Relaxed point defects in GaAl7N8 (Cm)

Each is one defect in a periodic cell, named by the atoms that it adds and removes. Nearby atoms may have rearranged, and its site needn't be the most stable one. Unless it was free, the lattice is the bulk crystal's, which may come from another functional.

Ge in place of one Ga atom (Al28Ga3GeN32, charge -1), loosely relaxed in r2SCAN:
64
Lattice="-5.009 -6.2308 -5.3956 5.009 -6.2308 5.3956 -5.0095 -6.2308 5.397" pbc="T T T"
Al -4.971 -7.775 -2.713
Al -2.473 -9.355 -1.789
N -4.368 -9.337 -1.84
N -4.409 -6.22 -1.796
Al -2.506 -6.218 -1.788
Al -2.473 -3.085 -1.788
N -6.778 -12.45 0.009
Al -4.748 -12.452 0.007
N -2.764 -12.454 -0.004
Ge -0.008 -12.444 -0.007
N -1.883 -9.363 0.017
N -6.955 -9.309 -0.015
Ga -5.021 -9.298 -0.006
Al -4.995 -6.222 0.001
N -1.939 -6.221 0.011
N -1.882 -3.08 0.016
Al -7.387 -10.908 0.905
Al -2.594 -10.89 0.913
N 0.753 -10.847 0.944
Al -2.49 -7.79 0.905
N 0.627 -7.824 0.904
N -4.379 -7.727 0.919
Al -2.489 -4.652 0.906
N 0.628 -4.616 0.903
N 0.749 -1.586 0.939
N -4.492 -10.807 0.996
N -6.902 -14.009 2.749
Al -5.02 -14.03 2.746
N -1.876 -14.006 2.681
N -6.9 -10.891 2.748
Al -5.018 -10.873 2.747
N -1.875 -10.895 2.682
Al 0.039 -10.894 2.684
Al -4.967 -7.758 2.711
N -1.888 -7.814 2.687
Al -0.007 -7.8 2.671
N -1.888 -4.627 2.688
Al -0.008 -4.64 2.669
N -4.241 -6.222 3.534
N 0.498 -6.219 3.458
N -4.405 -15.586 3.619
Al -2.504 -15.555 3.588
N -4.366 -12.452 3.56
Al -2.468 -12.451 3.582
N -4.404 -9.317 3.618
Al -2.503 -9.346 3.589
N 0.641 -9.333 3.559
Al -2.362 -6.22 3.613
Al 2.409 -6.22 3.581
Al -4.971 -15.603 5.413
Ga -4.996 -12.452 5.401
N -1.894 -12.451 5.396
N -1.947 -9.362 5.381
Ga -0.012 -9.375 5.392
Al -4.971 -9.299 5.412
Al -2.492 -14.005 6.306
Al -2.491 -10.897 6.307
N 0.63 -10.948 6.314
Al -2.378 -7.762 6.301
Al 2.413 -7.787 6.309
N 0.517 -7.865 6.392
N -1.874 -13.985 8.104
N -1.873 -10.917 8.105
Al 0.043 -10.915 8.107

Ge in place of one Ga atom (Al28Ga3GeN32, charge -3), loosely relaxed in r2SCAN:
64
Lattice="-5.009 -6.2308 -5.3956 5.009 -6.2308 5.3956 -5.0095 -6.2308 5.397" pbc="T T T"
Al -4.961 -7.783 -2.706
Al -7.509 -9.35 -1.826
N -4.364 -9.356 -1.828
Al -2.479 -9.376 -1.789
N -4.414 -6.232 -1.771
Al -2.509 -6.245 -1.788
Al -2.523 -3.142 -1.822
Ge -0.271 -0.353 -0.172
N -6.909 -9.316 -0.065
N -6.783 -12.455 0.01
N -1.896 -9.376 0.011
Ga -4.994 -9.316 0.014
Al -5.018 -6.253 0.028
N -1.97 -6.261 0.015
Ga -0.013 -6.188 -0.009
N -1.978 -3.184 0
Al -2.503 -10.962 0.874
Al -7.401 -10.887 0.917
Al -2.521 -7.822 0.924
N 0.585 -7.774 0.863
Al -2.534 -4.708 0.909
N 0.587 -4.574 0.861
N -4.446 -10.843 0.981
N -4.41 -7.749 0.968
N 0.808 -1.665 1.034
N 0.884 -10.551 1.116
N -1.875 -14.03 2.649
Al -0.01 -7.821 2.646
Al -0.012 -4.634 2.635
Al -4.984 -10.905 2.729
N -1.871 -10.926 2.678
Al 0.045 -10.903 2.657
N -1.887 -7.831 2.691
N -1.886 -4.644 2.671
N -6.878 -14.034 2.764
Al -5.007 -14.046 2.754
N -6.853 -10.94 2.765
Al -5.042 -7.773 2.841
N 0.476 -6.222 3.431
Al 2.378 -6.281 3.524
N -4.224 -6.201 3.461
N -4.402 -15.598 3.617
N -4.355 -12.478 3.556
Al -2.465 -12.474 3.565
N -4.366 -9.381 3.588
Al -2.496 -9.373 3.581
N 0.599 -9.33 3.603
Al -2.384 -6.228 3.613
Al -5.055 -9.173 5.341
N 2.218 -6.272 5.333
Al -4.969 -15.63 5.432
N -1.917 -12.465 5.383
N -1.942 -9.37 5.38
Ga -0.019 -9.386 5.408
Al 0.245 -6.232 5.389
Al -2.542 -14.052 6.256
N 0.589 -10.968 6.327
Al -2.534 -10.896 6.282
Al -2.382 -7.772 6.314
Al 2.419 -7.842 6.251
N 0.516 -7.87 6.399
N -1.96 -14.05 8.032
N -1.9 -10.944 8.091
Al 0.026 -10.93 8.124

Ge in place of one Ga atom (Al28Ga3GeN32, charge -2, atomic moments summing to 0.5 μB), loosely relaxed in r2SCAN:
64
Lattice="-5.009 -6.2308 -5.3956 5.009 -6.2308 5.3956 -5.0095 -6.2308 5.397" pbc="T T T"
Al -4.968 -7.791 -2.705
N -4.372 -9.357 -1.827
Al -2.481 -9.373 -1.788
N -4.415 -6.236 -1.783
Al -2.513 -6.241 -1.791
Al -2.497 -3.118 -1.802
Ge -0.153 -0.252 -0.123
N -6.783 -12.462 0.007
N -1.897 -9.374 0.013
N -6.951 -9.324 -0.038
Ga -5.025 -9.312 0.007
Al -5.012 -6.245 0.013
N -1.96 -6.249 0.01
Ga -0.004 -6.218 -0.004
N -1.936 -3.139 0.011
Al -7.429 -10.915 0.902
Al -2.576 -10.914 0.901
Al -2.513 -7.813 0.915
N 0.603 -7.817 0.881
N -4.404 -7.745 0.948
Al -2.515 -4.688 0.906
N 0.603 -4.606 0.877
N -4.484 -10.829 0.989
N 0.768 -10.771 0.988
N 0.791 -1.656 1.002
Al -5.015 -14.045 2.745
N -1.879 -14.024 2.663
N -6.895 -10.922 2.747
Al -5.017 -10.899 2.735
N -1.879 -10.919 2.675
Al 0.037 -10.914 2.658
N -1.89 -7.831 2.688
Al -0.012 -7.819 2.655
N -1.886 -4.641 2.676
Al -0.01 -4.645 2.651
N -6.89 -14.031 2.756
Al -5.012 -7.774 2.782
N 0.487 -6.232 3.444
N -4.225 -6.21 3.481
N -4.408 -15.598 3.611
Al -2.507 -15.576 3.575
N -4.368 -12.472 3.555
Al -2.472 -12.468 3.57
N -4.386 -9.366 3.598
Al -2.502 -9.37 3.583
N 0.621 -9.346 3.565
Al 2.396 -6.258 3.556
Al -2.371 -6.23 3.609
Al -4.977 -15.632 5.417
N -1.911 -12.465 5.385
N -1.942 -9.376 5.377
Ga -0.014 -9.388 5.388
Al -5.016 -9.248 5.372
Al 0.247 -6.229 5.394
N 2.234 -6.235 5.368
Al -2.52 -14.031 6.277
N 0.607 -10.963 6.313
Al -2.516 -10.905 6.292
Al -2.374 -7.778 6.307
Al 2.418 -7.811 6.277
N 0.516 -7.873 6.387
N -1.926 -14.025 8.063
N -1.889 -10.936 8.096
Al 0.032 -10.927 8.108

Ge in place of one Ga atom (Al28Ga3GeN32, atomic moments summing to 0.7 μB), loosely relaxed in r2SCAN:
64
Lattice="-5.009 -6.2308 -5.3956 5.009 -6.2308 5.3956 -5.0095 -6.2308 5.397" pbc="T T T"
Al -4.995 -7.788 -2.678
N -4.371 -9.343 -1.828
Al -2.476 -9.341 -1.795
N -4.41 -6.22 -1.8
Al -2.505 -6.22 -1.799
Al -2.476 -3.098 -1.795
N -6.9 -12.451 0.007
Al -4.981 -12.451 0.007
N -2.092 -12.449 0.008
N -6.959 -9.33 -0.002
Ga -5.012 -9.333 -0.002
N -1.893 -9.339 0.011
Al -4.995 -6.22 0.003
N -1.952 -6.22 0.002
Ga 0.002 -6.222 0.002
N -1.892 -3.1 0.011
Al -7.474 -10.89 0.916
N -4.417 -10.912 0.936
Al -2.531 -10.874 0.92
N 0.654 -10.834 0.944
N -4.388 -7.75 0.913
Al -2.494 -7.78 0.908
N 0.624 -7.807 0.923
Al -2.493 -4.66 0.908
N 0.624 -4.637 0.922
N 0.658 -1.613 0.949
N -6.895 -14.006 2.718
Al -5.001 -14.006 2.715
N -1.888 -14.013 2.701
N -6.897 -10.896 2.718
Al -5.002 -10.894 2.715
N -1.889 -10.888 2.702
Al 0.013 -10.884 2.717
Al -4.992 -7.782 2.69
N -1.883 -7.792 2.699
Al 0.011 -7.784 2.698
Al 0.011 -4.656 2.698
N -1.882 -4.647 2.699
N -4.323 -6.218 3.497
N -4.408 -15.568 3.602
Al -2.503 -15.566 3.595
N -4.373 -12.45 3.563
Al -2.477 -12.451 3.597
N -4.409 -9.332 3.602
Al -2.504 -9.335 3.595
N 0.638 -9.329 3.566
Al -2.44 -6.219 3.585
N 0.576 -6.22 3.585
Al 2.474 -6.219 3.58
Al -4.994 -15.558 5.402
N -1.892 -12.451 5.4
Al -4.993 -9.345 5.403
N -1.949 -9.342 5.393
Ga -0.003 -9.34 5.392
Ge 4.99 -6.225 5.383
Al -2.494 -14.005 6.304
Al -2.494 -10.898 6.303
N 0.622 -10.922 6.308
Al -2.463 -7.783 6.312
N 0.593 -7.76 6.33
Al 2.479 -7.795 6.314
N -1.885 -13.998 8.1
N -1.885 -10.902 8.099
Al 0.017 -10.886 8.083

Ge in place of one Ga atom (Al56Ga7GeN64, charge +1), relaxed in r2SCAN:
128
Lattice="-10.0185 -6.2308 0.0015 10.0185 -6.2308 -0.0015 -0.0005 -6.2308 10.7926" pbc="T T T"
N -1.897 -9.349 0.003
N 3.05 -9.346 0.001
Ge -10.012 -6.23 0.004
N -6.907 -6.231 0.004
Al -4.99 -6.231 0.002
N -1.958 -6.231 0
N 3.106 -6.231 0.004
Al 5.005 -6.231 0.001
N 8.132 -6.231 -0.001
N -1.898 -3.112 0.003
N 3.05 -3.116 0.001
Al -2.503 -10.883 0.918
N 0.606 -10.917 0.897
Al 2.543 -10.907 0.906
Al -7.476 -7.786 0.908
N -4.396 -7.759 0.925
Al -2.502 -7.789 0.911
N 0.615 -7.829 0.925
Al 2.509 -7.783 0.91
Al 7.516 -7.81 0.916
N 5.635 -7.748 0.919
N -4.396 -4.703 0.925
Al -2.501 -4.673 0.911
Al 2.509 -4.679 0.91
N 5.635 -4.714 0.919
N 0.615 -4.633 0.926
N 0.606 -1.545 0.896
Al -0.002 -14.018 2.723
Al -5.004 -10.908 2.705
N -1.892 -10.901 2.699
Al -0.001 -10.905 2.723
N 3.107 -10.908 2.699
N -6.911 -7.785 2.7
Al -5.004 -7.787 2.705
N -1.898 -7.792 2.703
Al 0 -7.788 2.703
N 3.117 -7.783 2.699
Al 5.015 -7.784 2.704
N 8.126 -7.792 2.698
Al -5.005 -4.674 2.705
N -1.898 -4.669 2.703
Al 0 -4.673 2.704
N 3.116 -4.679 2.699
Al -2.49 -12.462 3.603
N 0.594 -12.462 3.596
Al 2.501 -12.462 3.597
Al -7.491 -9.351 3.598
Al 7.503 -9.35 3.595
N -4.417 -9.347 3.598
Al -2.515 -9.343 3.596
N 0.629 -9.349 3.552
Al 2.528 -9.342 3.597
N 5.601 -9.346 3.597
N -4.388 -6.231 3.563
Al -2.491 -6.231 3.599
N 0.592 -6.231 3.597
Al 2.499 -6.231 3.592
N 5.639 -6.231 3.561
N 0.629 -3.113 3.552
N -1.902 -12.461 5.399
Al 0.004 -12.461 5.404
N 3.051 -12.462 5.395
Ga 5.005 -12.462 5.398
N -6.914 -9.347 5.4
Al -5.006 -9.347 5.4
N -1.955 -9.345 5.394
Ga -0.003 -9.347 5.397
N 3.105 -9.345 5.398
Al 5.013 -9.345 5.399
N 8.063 -9.347 5.393
Ga 10.016 -9.346 5.395
N -1.902 -6.231 5.4
Al 0.003 -6.231 5.396
N 3.053 -6.231 5.393
Ga 5.007 -6.231 5.395
Al -2.502 -14.016 6.304
N 0.616 -13.988 6.32
Al 2.51 -14.023 6.304
Al -7.506 -10.903 6.301
N -4.396 -10.872 6.321
Al -2.502 -10.907 6.304
N 0.616 -10.935 6.32
Al 2.511 -10.901 6.304
N 5.624 -10.872 6.321
Al 7.515 -10.907 6.298
N -4.394 -7.821 6.322
Al -2.504 -7.786 6.3
N 0.616 -7.751 6.327
Al 2.512 -7.79 6.3
N 5.623 -7.821 6.319
N 0.616 -4.712 6.327
Al -0.003 -17.116 8.091
Al -5.005 -14.021 8.097
N -1.898 -14.017 8.099
Al 0 -14.013 8.096
N 3.113 -14.021 8.1
N -6.912 -10.902 8.101
Al -5.005 -10.902 8.097
N -1.899 -10.906 8.099
Al 0 -10.91 8.096
N 3.113 -10.902 8.1
Al 5.012 -10.901 8.097
N 8.125 -10.91 8.099
Al -5.006 -7.791 8.099
N -1.893 -7.783 8.101
Al -0.003 -7.807 8.09
N 3.106 -7.79 8.099
Al -2.492 -15.573 8.991
N 0.595 -15.578 8.995
Al 2.502 -15.573 8.988
Al -7.464 -12.462 8.996
N -4.419 -12.462 8.994
Al -2.512 -12.462 8.988
N 0.625 -12.462 8.958
Al 2.52 -12.462 8.994
N 5.612 -12.462 9.001
Al 7.503 -12.462 8.97
Al 2.502 -9.35 8.988
N -4.386 -9.347 8.959
Al -2.493 -9.35 8.991
N 0.595 -9.346 8.995
N 5.633 -9.346 8.957
N 0.613 -6.231 9.012
Al -0.001 -15.56 10.781
Ga -0.005 -12.462 10.791
Al -0.001 -9.363 10.781
Ga -5.008 -9.344 10.792
Ga 5.01 -9.349 10.79
